Relaxed structures from a DFT study of Cl on O's site in amorphous In-Zn oxide (In:Zn = 5:1)

They can include metastable forms and reference structures, such as a clean host or a free molecule. Learned potentials proposed many of the starting structures, and made any amorphous part.

A periodic cell (ClIn60O101Zn12, charge +1), relaxed in r2SCAN:
174
Lattice="13.3101 0 0 0 13.3101 0 0 0 13.3101" pbc="T T T"
O 11.321 9.181 -0.001
O 12.101 12.567 0.007
O 12.514 5.525 0.076
In 2.746 8.724 0.116
In 12.983 10.5 0.171
O 6.715 0.427 0.423
In 5.646 2.313 0.493
In 9.899 2.509 0.489
O 2.879 12.685 0.54
In 8.148 5.142 0.596
Zn 11.249 6.821 0.807
O 0.136 1.811 0.998
O 8.263 9.111 0.955
O 9.681 11.867 1.034
O 3.466 2.279 1.063
In 13.25 3.907 1.126
In 3.347 5.416 1.227
O 7.767 3.215 1.296
O 1.31 9.914 1.255
In 6.164 9.918 1.252
In 1.93 0.925 1.515
Cl 6.176 6.482 1.535
O 4.129 9.544 1.63
In 10.12 9.914 1.632
O 9.453 6.216 1.776
In 8.1 13.051 1.788
O 11.178 3.52 1.929
In 2.935 11.274 2.045
In 11.484 12.851 1.985
O 9.929 1.041 2.057
O 2.558 7.228 2.246
O 12.006 10.803 2.178
O 6.833 11.512 2.474
O 5.567 1.922 2.638
O 12.006 6.656 2.722
In 8.197 7.791 2.74
O 1.158 12.406 2.717
O 1.067 4.655 2.757
O 4.238 4.744 2.972
O 6.344 8.823 3.103
In 7.532 2.728 3.324
In 10.655 5.078 3.305
In 0.802 6.726 3.294
O 9.903 8.816 3.35
In 0.361 10.372 3.398
O 1.98 1.761 3.52
In 3.85 2.817 3.491
In 3.877 8.432 3.479
O 4.222 12 3.6
O 7.657 0.667 3.693
O 12.114 0.394 3.768
In 10.903 2.116 3.764
O 2.392 9.99 3.805
In 5.533 0.208 3.901
In 5.958 5.555 3.944
O 9.311 3.511 4.142
O 13.299 8.505 4.196
O 7.803 6.447 4.277
In 6.385 10.522 4.309
In 0.768 0.073 4.531
In 0.849 3.435 4.47
O 12.123 3.776 4.519
In 11.375 7.945 4.623
O 6.353 3.704 4.698
O 4.676 6.899 4.8
O 9.562 11.705 5.001
O 10.677 6.01 5.225
O 13.015 11.477 5.181
O 4.561 1.585 5.289
O 1.693 6.477 5.251
O 4.652 9.609 5.255
O 2.747 3.644 5.4
In 3.248 11.178 5.365
O 10.128 1.123 5.499
O 6.375 12.329 5.472
In 8.304 0.009 5.655
In 11.302 12.615 5.752
O 0.512 1.819 5.894
O 2.249 12.897 5.907
In 3.443 5.543 6.012
In 8.736 6.573 6.13
O 9.889 8.381 6.119
O 7.133 9.711 6.119
Zn 9.261 3.007 6.152
In 2.645 1.614 6.321
Zn 11.881 4.786 6.288
Zn 5.423 8.074 6.275
In 9.131 10.315 6.484
In 5.833 2.755 6.561
In 1.548 8.006 6.648
O 7.727 1.807 6.665
O 1.942 10.063 6.689
Zn 13.158 10.369 6.839
O 12.752 8.319 6.903
O 5.058 4.624 7.078
O 8.295 4.741 7.067
O 10.894 3.331 7.213
O 3.633 7.337 7.212
O 6.95 7.289 7.318
Zn 12.378 1.904 7.375
O 11.184 10.732 7.435
In 6.244 11.163 7.357
O 11.896 0.052 7.597
O 0.001 5.019 7.571
O 4.327 11.859 7.579
O 8.178 12.038 7.558
In 10.926 8.622 8.03
O 3.171 1.543 8.254
O 10.815 6.505 8.31
In 6.471 5.509 8.387
In 2.494 11.083 8.443
O 9.015 9.461 8.533
Zn 7.785 1.375 8.609
O 5.843 1.759 8.596
In 9.792 4.641 8.616
In 12.912 6.661 8.791
O 0.389 10.872 8.816
O 1.396 7.83 8.886
In 4.55 0.13 9.02
O 0.123 2.104 9.061
Zn 13.061 3.92 9.205
In 7.34 8.345 9.206
In 11.938 12.016 9.183
In 3.55 7.565 9.289
O 6.536 10.32 9.352
O 8.698 2.882 9.557
O 3.493 9.645 9.607
In 8.569 11.352 9.615
O 8.271 5.737 9.683
O 5.637 7.238 9.84
O 8.523 0.177 9.912
In 1.851 1.426 9.872
O 12.117 8.47 9.88
O 2.704 12.629 9.873
O 11.166 3.814 9.977
O 5.796 4.452 10.062
Zn 4.998 2.729 10.162
In 0.752 9.3 10.355
O 13.268 5.431 10.537
O 3.179 5.911 10.474
In 10.264 1.899 10.585
O 10.613 10.924 10.563
O 11.536 0.221 10.72
O 5.519 12.619 10.685
O 3.301 2.494 10.898
In 4.987 10.545 10.941
In 7.608 3.912 11.041
O 8.594 8.559 11.013
In 10.698 8.779 11.342
Zn 8.624 6.646 11.372
In 4.999 5.831 11.61
O 0.436 10.957 11.619
In 7.211 0.243 11.689
O 6.398 2.257 11.7
In 11.437 4.876 11.745
O 1.354 0.719 11.791
In 1.549 6.055 11.789
O 8.263 11.564 11.783
In 2.225 12.117 11.935
O 1.189 8.097 12.041
O 10.431 6.763 12.109
O 7.112 5.735 12.211
O 3.329 10.396 12.229
In 10.223 12.359 12.18
O 9.326 1.007 12.379
In 12.791 1.04 12.384
O 11.566 2.69 12.374
O 9.314 4.105 12.432
Zn 7.927 9.733 12.382
O 6.035 9.683 12.523
Zn 3.065 3.13 12.637
O 3.637 6.864 12.996
O 4.734 4.263 13.135
O 1.797 4.536 13.257

A periodic cell (ClIn60O101Zn12, charge +1), relaxed in HSE06:
174
Lattice="13.3101 0 0 0 13.3101 0 0 0 13.3101" pbc="T T T"
O 12.071 12.606 0.029
O 12.481 5.457 0.086
In 2.751 8.768 0.076
In 12.978 10.563 0.186
O 6.713 0.425 0.411
In 5.631 2.291 0.492
In 9.91 2.488 0.493
O 2.837 12.653 0.537
In 8.115 5.092 0.614
O 0.224 1.856 0.939
Zn 11.174 6.655 0.853
O 8.237 9.089 0.943
O 3.506 2.232 0.954
In 13.278 3.908 1.148
O 9.649 11.879 1.052
In 3.385 5.47 1.21
O 1.298 9.92 1.239
O 7.729 3.188 1.315
In 6.145 9.907 1.254
In 1.976 0.936 1.502
Cl 6.188 6.469 1.55
O 4.105 9.553 1.63
In 10.086 9.922 1.581
O 9.413 6.144 1.812
In 8.061 13.043 1.792
O 11.189 3.479 1.945
In 11.415 12.826 2
O 9.897 1.038 2.066
In 2.915 11.269 2.06
O 11.985 10.798 2.181
O 2.553 7.206 2.295
O 6.843 11.477 2.465
O 5.524 1.894 2.657
O 11.984 6.602 2.736
In 8.164 7.782 2.727
O 1.171 12.406 2.722
O 1.016 4.664 2.803
O 4.249 4.741 2.943
O 6.32 8.821 3.096
In 7.51 2.704 3.33
In 10.657 5.011 3.335
In 0.801 6.726 3.339
O 9.878 8.798 3.272
In 0.336 10.369 3.401
O 2.019 1.788 3.487
In 3.875 2.848 3.547
In 3.853 8.429 3.479
O 4.25 11.963 3.603
O 12.113 0.382 3.741
O 7.627 0.654 3.695
In 10.891 2.081 3.775
O 2.359 9.984 3.809
In 5.5 0.213 3.942
In 5.949 5.559 3.95
O 9.296 3.468 4.147
O 13.228 8.499 4.168
O 7.771 6.479 4.296
In 6.337 10.527 4.295
In 0.762 0.065 4.511
In 0.847 3.408 4.465
O 12.116 3.733 4.546
In 11.311 7.912 4.519
O 6.329 3.702 4.679
O 4.665 6.886 4.808
O 9.563 11.69 5.019
O 10.659 5.997 5.213
O 4.625 9.591 5.237
O 13.027 11.482 5.184
O 4.567 1.606 5.32
O 1.714 6.526 5.284
O 2.738 3.658 5.41
In 3.228 11.159 5.356
O 10.132 1.084 5.502
O 6.377 12.326 5.467
In 8.303 13.306 5.647
In 11.3 12.574 5.773
O 2.283 12.909 5.831
O 0.535 1.796 5.868
In 3.445 5.549 6.035
In 8.735 6.569 6.127
O 9.9 8.377 6.077
O 7.105 9.724 6.106
Zn 9.272 2.986 6.164
In 2.646 1.602 6.317
Zn 11.875 4.788 6.302
Zn 5.435 8.068 6.264
In 9.112 10.294 6.475
In 5.848 2.773 6.572
O 7.723 1.801 6.661
In 1.59 8.011 6.718
O 1.964 10.068 6.72
Zn 13.179 10.365 6.857
O 12.817 8.315 6.993
O 5.087 4.639 7.082
O 8.307 4.758 7.085
O 10.895 3.328 7.226
O 3.641 7.319 7.248
O 6.972 7.294 7.331
Zn 12.394 1.888 7.378
O 11.2 10.721 7.411
In 6.253 11.176 7.355
O 8.187 12.027 7.54
O 11.918 0.034 7.59
O -0.001 5.05 7.58
O 4.345 11.866 7.587
In 10.934 8.616 7.99
O 3.16 1.51 8.24
O 10.823 6.51 8.3
In 6.493 5.524 8.409
O 9.031 9.449 8.508
In 2.531 11.053 8.48
Zn 7.775 1.394 8.622
O 5.828 1.771 8.595
In 9.805 4.643 8.622
In 12.921 6.69 8.786
O 0.411 10.88 8.845
In 4.554 0.133 9.011
O 0.159 2.14 9.03
O 1.428 7.853 8.953
Zn 13.068 3.947 9.205
In 7.345 8.376 9.196
In 11.947 12.019 9.175
In 3.59 7.582 9.317
O 6.581 10.347 9.348
O 3.639 9.65 9.549
O 8.722 2.87 9.581
In 8.582 11.368 9.599
O 8.299 5.69 9.718
O 5.68 7.237 9.84
O 8.488 0.168 9.909
In 1.857 1.431 9.859
O 12.09 8.474 9.879
O 2.726 12.621 9.868
O 11.172 3.827 9.989
O 5.816 4.467 10.074
Zn 4.995 2.753 10.17
In 0.69 9.302 10.38
O 13.27 5.461 10.541
O 3.217 5.947 10.507
O 10.598 10.96 10.503
In 10.276 1.904 10.61
O 11.538 0.229 10.714
O 5.525 12.638 10.678
O 3.272 2.544 10.864
In 5.014 10.581 10.935
In 7.618 3.907 11.046
O 8.591 8.551 11.002
In 10.675 8.791 11.319
Zn 8.635 6.641 11.388
In 5.028 5.846 11.63
O 0.441 10.96 11.637
In 7.218 0.245 11.686
O 1.325 0.69 11.734
O 6.403 2.264 11.708
In 11.435 4.875 11.74
In 1.563 6.073 11.767
O 8.286 11.563 11.776
In 2.222 12.119 11.918
O 1.205 8.097 12.035
O 7.129 5.73 12.231
O 10.446 6.779 12.151
O 3.32 10.399 12.162
In 10.228 12.353 12.166
O 9.33 0.996 12.378
In 12.796 1.041 12.389
O 11.551 2.665 12.366
Zn 7.913 9.736 12.37
O 9.309 4.089 12.463
O 6.026 9.732 12.529
Zn 3.07 3.185 12.614
O 3.696 6.93 13.018
O 4.74 4.296 13.134
O 11.249 9.416 13.195
O 1.82 4.609 13.274

A periodic cell (In60O102Zn12), relaxed in r2SCAN:
174
Lattice="13.3101 0 0 0 13.3101 0 0 0 13.3101" pbc="T T T"
O 4.323 7.206 0.021
O 12.499 5.526 0.057
O 11.059 9.264 0.117
O 12.098 12.625 0.112
In 2.62 8.721 0.247
In 12.782 10.476 0.373
O 6.671 0.35 0.486
In 5.634 2.255 0.527
In 9.845 2.505 0.533
O 2.902 12.627 0.489
O 3.525 2.243 0.849
In 7.972 5.149 0.76
Zn 11.172 6.896 0.777
O 8.043 8.785 0.837
O 0.293 1.89 0.914
In 5.821 8.523 0.86
O 9.681 11.942 0.906
In 13.295 3.931 1.094
In 3.536 5.54 1.176
O 7.718 3.13 1.318
O 1.199 9.979 1.394
In 2.044 0.948 1.473
O 4.071 9.551 1.583
In 9.598 10.066 1.742
O 9.51 6.11 1.835
In 8.072 13.026 1.844
O 11.233 3.46 1.945
O 6.654 6.243 1.958
O 9.88 1.039 2.121
O 2.558 7.297 2.143
In 3.005 11.292 2.064
In 11.391 12.818 2.063
O 11.867 10.792 2.361
O 5.466 1.94 2.703
O 12.039 6.765 2.659
O 7.816 11.138 2.654
O 1.275 12.463 2.714
O 0.988 4.674 2.76
In 8.109 7.608 2.78
O 4.193 4.875 2.999
O 6.118 8.655 3.007
In 0.806 6.756 3.158
In 10.741 5.055 3.265
O 9.761 8.745 3.274
In 7.499 2.742 3.362
O 2.058 1.87 3.466
In 3.906 8.457 3.548
In 0.372 10.439 3.454
O 4.531 11.895 3.462
In 3.902 2.968 3.643
O 7.58 0.686 3.723
O 12.16 0.437 3.77
In 10.903 2.132 3.782
In 5.986 5.652 3.861
O 2.435 10.027 3.867
In 6.37 10.564 3.996
In 5.45 0.311 4.082
O 9.295 3.534 4.146
In 11.326 7.997 4.411
O 0.023 8.543 4.351
In 0.841 0.147 4.484
In 0.86 3.48 4.466
O 12.126 3.786 4.563
O 6.283 3.782 4.672
O 7.628 6.794 4.688
O 4.732 6.945 4.928
O 1.778 6.475 4.997
O 9.711 11.766 5.02
O 10.721 6.053 5.13
O 4.782 9.665 5.259
O 13.134 11.566 5.252
O 4.602 1.707 5.421
In 3.358 11.176 5.424
O 6.396 12.297 5.425
O 10.14 1.156 5.519
O 2.741 3.701 5.455
O 2.488 13.01 5.648
In 8.325 13.291 5.638
Zn 6.23 8.021 5.779
In 11.395 12.688 5.787
O 0.558 1.833 5.888
O 7.275 9.719 5.855
In 3.464 5.599 6.058
O 10.095 8.475 6.076
Zn 9.284 3.002 6.169
Zn 11.853 4.855 6.311
In 8.985 6.581 6.334
In 1.454 8.067 6.258
In 2.662 1.668 6.372
In 9.211 10.337 6.428
In 5.93 2.879 6.625
O 7.735 1.796 6.67
O 1.942 10.087 6.697
Zn 13.225 10.44 6.965
O 8.291 4.684 7.105
O 10.921 3.351 7.234
O 5.08 4.689 7.171
O 12.934 8.312 7.216
In 6.234 11.03 7.185
Zn 12.407 1.948 7.393
O 2.993 7.098 7.377
O 7.182 7.317 7.428
O 11.29 10.754 7.488
O 4.33 11.816 7.526
O 8.17 12.004 7.481
O 11.952 0.091 7.65
O 13.269 5.085 7.604
O 10.637 6.496 8.058
In 10.948 8.654 8.066
O 3.161 1.43 8.283
In 6.521 5.556 8.462
O 9.037 9.494 8.49
In 2.536 10.948 8.528
Zn 7.767 1.372 8.623
O 5.828 1.753 8.629
In 9.765 4.596 8.666
In 13.02 6.764 8.782
In 4.589 0.052 8.996
O 0.193 2.174 9.028
O 0.434 10.872 8.973
Zn 12.998 3.951 9.218
In 11.962 12.031 9.229
In 3.477 7.514 9.338
In 7.318 8.416 9.252
O 6.557 10.382 9.251
O 3.797 9.571 9.38
O 8.653 2.861 9.612
O 1.376 7.787 9.557
In 8.54 11.367 9.564
O 8.306 5.666 9.819
O 5.626 7.184 9.776
O 8.523 0.166 9.905
In 1.865 1.4 9.893
O 2.764 12.536 9.911
O 11.125 3.773 10.024
O 12.004 8.433 9.955
O 5.805 4.459 10.136
Zn 4.999 2.724 10.189
O 13.119 5.444 10.526
In 10.217 1.866 10.615
In 0.609 9.312 10.645
O 10.587 10.956 10.563
O 5.519 12.58 10.71
O 11.538 0.231 10.757
O 3.245 2.617 10.846
O 3.177 6.102 10.863
In 4.927 10.514 10.895
O 8.532 8.609 11.031
In 7.603 3.925 11.129
In 10.603 8.851 11.417
Zn 8.596 6.705 11.464
In 7.193 0.21 11.729
O 1.292 0.633 11.728
In 5.092 5.927 11.656
O 6.381 2.232 11.75
In 11.317 4.859 11.797
In 1.292 6.111 11.801
O 0.244 10.956 11.81
O 8.226 11.562 11.763
In 2.127 12.041 11.949
O 3.075 10.192 11.994
O 10.419 6.798 12.151
In 10.223 12.364 12.176
O 7.108 5.841 12.324
O 5.952 9.45 12.308
O 9.271 1.007 12.395
In 12.781 1.049 12.437
O 11.509 2.672 12.419
O 0.98 8.056 12.438
Zn 7.804 9.823 12.449
O 9.248 4.141 12.545
Zn 3.108 3.3 12.58
O 4.802 4.348 13.167
O 1.893 4.726 13.298

A periodic cell (In60O102Zn12), relaxed in HSE06:
174
Lattice="13.3101 0 0 0 13.3101 0 0 0 13.3101" pbc="T T T"
O 1.926 4.754 0.023
O 4.348 7.236 0.038
O 12.502 5.444 0.054
O 12.069 12.665 0.128
In 2.603 8.748 0.247
In 12.766 10.544 0.38
O 6.677 0.336 0.479
In 5.645 2.22 0.532
In 9.858 2.485 0.537
O 2.863 12.615 0.484
O 0.359 1.914 0.85
O 3.562 2.188 0.78
In 7.947 5.105 0.778
Zn 11.141 6.696 0.822
O 8.002 8.783 0.825
In 5.793 8.606 0.854
O 9.654 11.979 0.942
In 0.011 3.916 1.129
In 3.58 5.574 1.183
O 7.702 3.1 1.33
O 1.171 9.991 1.385
In 2.071 0.957 1.474
O 4.035 9.573 1.585
In 9.536 10.078 1.688
O 9.493 6.035 1.861
In 8.047 13.027 1.86
O 11.252 3.432 1.962
O 6.675 6.187 2.003
O 9.866 1.05 2.139
In 2.987 11.308 2.075
In 11.352 12.816 2.078
O 2.555 7.303 2.152
O 11.876 10.813 2.363
O 5.444 1.928 2.718
O 12.04 6.71 2.657
O 7.776 11.137 2.65
O 1.29 12.489 2.713
O 0.957 4.682 2.801
In 8.086 7.591 2.76
O 4.2 4.873 3
O 6.093 8.65 2.985
In 0.807 6.762 3.175
O 9.761 8.714 3.166
In 10.741 5.005 3.296
O 2.081 1.899 3.445
In 7.496 2.727 3.366
In 0.358 10.428 3.45
In 3.886 8.454 3.547
O 4.531 11.905 3.455
O 7.561 0.683 3.73
In 3.916 2.985 3.671
O 12.16 0.431 3.763
In 10.9 2.109 3.802
In 5.987 5.648 3.888
O 2.412 10.035 3.866
In 6.345 10.563 3.997
In 5.433 0.312 4.101
O 9.293 3.498 4.155
O 13.285 8.533 4.315
In 11.287 7.984 4.351
In 0.839 0.131 4.482
In 0.858 3.452 4.469
O 12.127 3.759 4.594
O 6.292 3.776 4.666
O 7.629 6.812 4.689
O 4.736 6.94 4.939
O 1.837 6.554 4.985
O 9.703 11.757 5.041
O 10.7 6.053 5.109
O 4.755 9.659 5.215
O 13.143 11.571 5.245
O 4.608 1.727 5.433
In 3.349 11.169 5.417
O 6.391 12.299 5.423
O 10.14 1.126 5.526
O 2.728 3.715 5.468
O 2.52 13.017 5.599
In 8.322 13.282 5.637
Zn 6.239 8.02 5.777
In 11.392 12.658 5.793
O 0.584 1.808 5.871
O 7.246 9.735 5.868
O 10.096 8.489 6.024
In 3.472 5.605 6.073
Zn 9.283 2.979 6.183
Zn 11.818 4.882 6.331
In 8.975 6.574 6.338
In 1.479 8.075 6.285
In 2.672 1.657 6.363
In 9.199 10.323 6.43
In 5.948 2.89 6.627
O 7.727 1.781 6.677
O 1.956 10.087 6.71
Zn 13.237 10.446 6.979
O 8.258 4.668 7.125
O 10.915 3.354 7.245
O 5.097 4.69 7.173
O 12.964 8.301 7.234
In 6.249 11.058 7.199
Zn 12.413 1.93 7.396
O 2.965 7.055 7.423
O 7.177 7.308 7.437
O 11.306 10.733 7.476
O 4.342 11.812 7.53
O 8.179 11.999 7.475
O 11.967 0.07 7.637
O 13.224 5.157 7.63
O 10.506 6.5 7.981
In 10.957 8.618 8.016
O 3.132 1.382 8.272
In 6.534 5.552 8.478
O 9.059 9.481 8.473
In 2.55 10.93 8.546
Zn 7.747 1.381 8.643
O 5.803 1.752 8.63
In 9.748 4.589 8.665
In 13.132 6.814 8.823
In 4.581 0.047 8.997
O 0.216 2.226 8.998
O 0.447 10.886 8.985
Zn 12.982 3.989 9.211
In 7.334 8.425 9.231
O 6.59 10.384 9.245
In 11.961 12.027 9.218
In 3.518 7.531 9.352
O 3.848 9.577 9.363
O 8.674 2.842 9.64
O 1.434 7.881 9.561
In 8.554 11.371 9.556
O 5.654 7.186 9.783
O 8.481 0.15 9.91
In 1.862 1.439 9.881
O 8.32 5.63 9.851
O 12.008 8.42 9.934
O 2.795 12.508 9.915
O 11.121 3.804 10.029
Zn 5.004 2.736 10.201
O 5.824 4.466 10.152
O 13.164 5.474 10.54
O 10.575 10.98 10.51
In 10.223 1.863 10.646
O 11.527 0.228 10.749
In 0.607 9.332 10.679
O 5.524 12.584 10.704
O 3.232 2.649 10.831
O 3.206 6.138 10.879
In 4.919 10.541 10.889
O 8.545 8.575 11.007
In 7.614 3.914 11.141
In 10.604 8.863 11.378
Zn 8.624 6.683 11.486
In 7.204 0.196 11.729
O 1.254 0.607 11.653
In 5.116 5.933 11.67
O 6.394 2.228 11.764
In 11.326 4.85 11.791
In 1.336 6.1 11.826
O 0.255 10.968 11.827
O 8.249 11.55 11.764
In 2.131 12.05 11.934
O 3.06 10.193 11.972
O 10.455 6.816 12.196
In 10.226 12.332 12.188
O 7.127 5.822 12.343
O 5.935 9.509 12.311
O 9.28 0.987 12.4
In 12.782 1.043 12.426
O 11.496 2.647 12.403
O 0.999 8.038 12.436
Zn 7.8 9.797 12.399
Zn 3.129 3.322 12.581
O 9.254 4.127 12.569
O 4.806 4.372 13.173
O 10.958 9.562 13.285

A periodic cell (In60O102Zn12), relaxed in r2SCAN:
174
Lattice="13.3101 0 0 0 13.3101 0 0 0 13.3101" pbc="T T T"
O 12.43 5.449 0.092
In 2.643 8.745 0.163
O 11.988 12.603 0.168
O 6.602 0.347 0.422
In 12.884 10.53 0.369
In 5.593 2.251 0.505
In 9.832 2.522 0.521
O 2.887 12.662 0.572
In 7.824 5.101 0.778
Zn 11.061 6.642 0.786
O 3.485 2.304 0.888
O 8.067 8.976 0.939
O 0.212 1.809 0.99
In 13.269 3.861 1.044
In 3.458 5.478 1.121
O 9.543 11.855 1.103
In 6.062 9.829 1.248
O 7.632 3.079 1.328
In 2.026 0.995 1.503
O 1.249 9.969 1.463
O 4.005 9.594 1.613
In 9.896 9.879 1.597
O 9.407 6.072 1.826
In 7.964 13.055 1.827
O 11.193 3.417 1.952
O 9.812 1.036 2.123
O 6.587 6.17 2.052
O 2.518 7.259 2.078
In 2.941 11.311 2.123
In 11.266 12.763 2.125
O 11.873 10.719 2.329
O 6.885 11.353 2.435
O 11.965 6.72 2.617
O 5.405 1.844 2.709
O 0.946 4.613 2.722
In 7.977 7.612 2.736
O 1.233 12.344 2.828
O 4.128 4.868 2.986
In 0.744 6.693 3.064
O 6.025 8.752 3.147
In 10.655 4.987 3.256
O 9.655 8.746 3.259
In 7.441 2.679 3.37
In 3.856 8.281 3.416
O 2.028 1.814 3.499
In 0.361 10.399 3.488
O 7.542 0.62 3.748
In 3.884 2.952 3.658
O 4.293 11.841 3.686
O 12.11 0.369 3.792
In 10.864 2.089 3.801
In 5.911 5.62 3.934
In 5.398 0.246 4.106
O 9.228 3.475 4.155
O 2.42 9.665 4.186
In 11.237 7.948 4.34
O 13.242 8.494 4.26
In 6.313 10.565 4.275
In 0.791 0.112 4.546
In 0.791 3.455 4.463
O 12.061 3.762 4.57
O 6.195 3.72 4.657
O 7.553 6.804 4.685
O 1.776 6.504 4.887
O 4.654 6.987 4.974
O 9.655 11.714 5.019
O 10.628 6.022 5.058
O 13.105 11.496 5.271
O 4.548 1.677 5.435
O 2.674 3.694 5.44
O 10.109 1.106 5.538
O 6.353 12.317 5.529
In 3.324 11.17 5.566
In 8.296 13.248 5.698
Zn 6.203 8.038 5.816
O 4.887 9.791 5.777
In 11.357 12.623 5.804
O 2.373 12.982 5.788
O 0.497 1.826 5.892
In 1.502 8.276 5.903
O 7.388 9.676 5.888
In 3.334 5.601 6.075
O 10.157 8.448 6.059
Zn 9.24 2.954 6.175
Zn 11.744 4.921 6.35
In 8.92 6.548 6.3
In 2.609 1.669 6.39
In 9.285 10.287 6.52
In 5.884 2.875 6.636
O 7.697 1.763 6.678
O 1.927 10.132 6.828
O 8.163 4.614 7.113
O 5.013 4.73 7.116
Zn 13.24 10.431 7.053
O 10.872 3.339 7.223
O 13.097 8.255 7.198
In 6.161 10.927 7.276
Zn 12.358 1.949 7.395
O 7.149 7.288 7.411
O 13.296 5.031 7.51
O 2.603 6.997 7.451
O 11.32 10.705 7.492
O 8.169 11.917 7.517
O 11.921 0.08 7.646
O 4.313 11.892 7.634
O 10.484 6.362 7.825
In 11.091 8.423 8.007
O 3.132 1.535 8.306
In 6.511 5.517 8.424
In 0.498 6.726 8.532
O 9.174 9.363 8.549
Zn 7.76 1.383 8.64
O 5.828 1.807 8.622
In 2.545 10.974 8.643
In 9.711 4.562 8.65
In 4.556 0.142 9.013
O 0.138 2.194 9.04
O 0.426 10.892 9.046
Zn 13.018 4.01 9.188
In 3.614 7.559 9.246
In 7.434 8.331 9.235
In 11.934 12.036 9.231
O 3.933 9.613 9.33
O 6.646 10.305 9.318
O 8.693 2.844 9.645
In 8.57 11.35 9.573
O 8.318 5.699 9.817
O 5.676 7.197 9.769
O 1.599 7.924 9.784
O 8.502 0.157 9.905
In 1.812 1.432 9.91
O 12.049 8.406 9.912
O 2.727 12.625 9.943
O 11.155 3.839 9.997
O 5.847 4.443 10.098
Zn 5.002 2.745 10.199
O 0.023 5.519 10.433
O 3.245 5.857 10.456
O 10.566 10.978 10.538
In 10.265 1.887 10.658
In 0.5 9.355 10.695
O 5.528 12.61 10.677
O 11.533 0.215 10.785
O 3.301 2.475 10.9
In 4.994 10.554 10.893
In 7.612 3.922 11.14
O 8.526 8.525 11.076
In 10.603 8.842 11.283
Zn 8.624 6.617 11.535
In 5.035 5.888 11.586
In 7.203 0.222 11.7
O 6.388 2.241 11.736
In 11.488 4.958 11.674
In 1.581 6.239 11.697
O 1.292 0.707 11.803
O 0.32 11.062 11.845
O 8.24 11.541 11.795
O 3.134 10.277 11.989
In 2.189 12.127 11.97
O 10.459 6.823 12.155
In 10.194 12.303 12.241
O 7.051 5.831 12.316
O 9.286 0.972 12.425
O 11.519 2.676 12.397
Zn 7.826 9.739 12.384
In 12.74 0.999 12.473
O 0.895 8.109 12.461
O 5.929 9.712 12.514
Zn 3.054 3.276 12.557
O 9.205 4.156 12.576
O 3.706 6.988 12.93
O 4.791 4.33 13.137
O 1.815 4.671 13.205
O 11.086 9.538 13.192
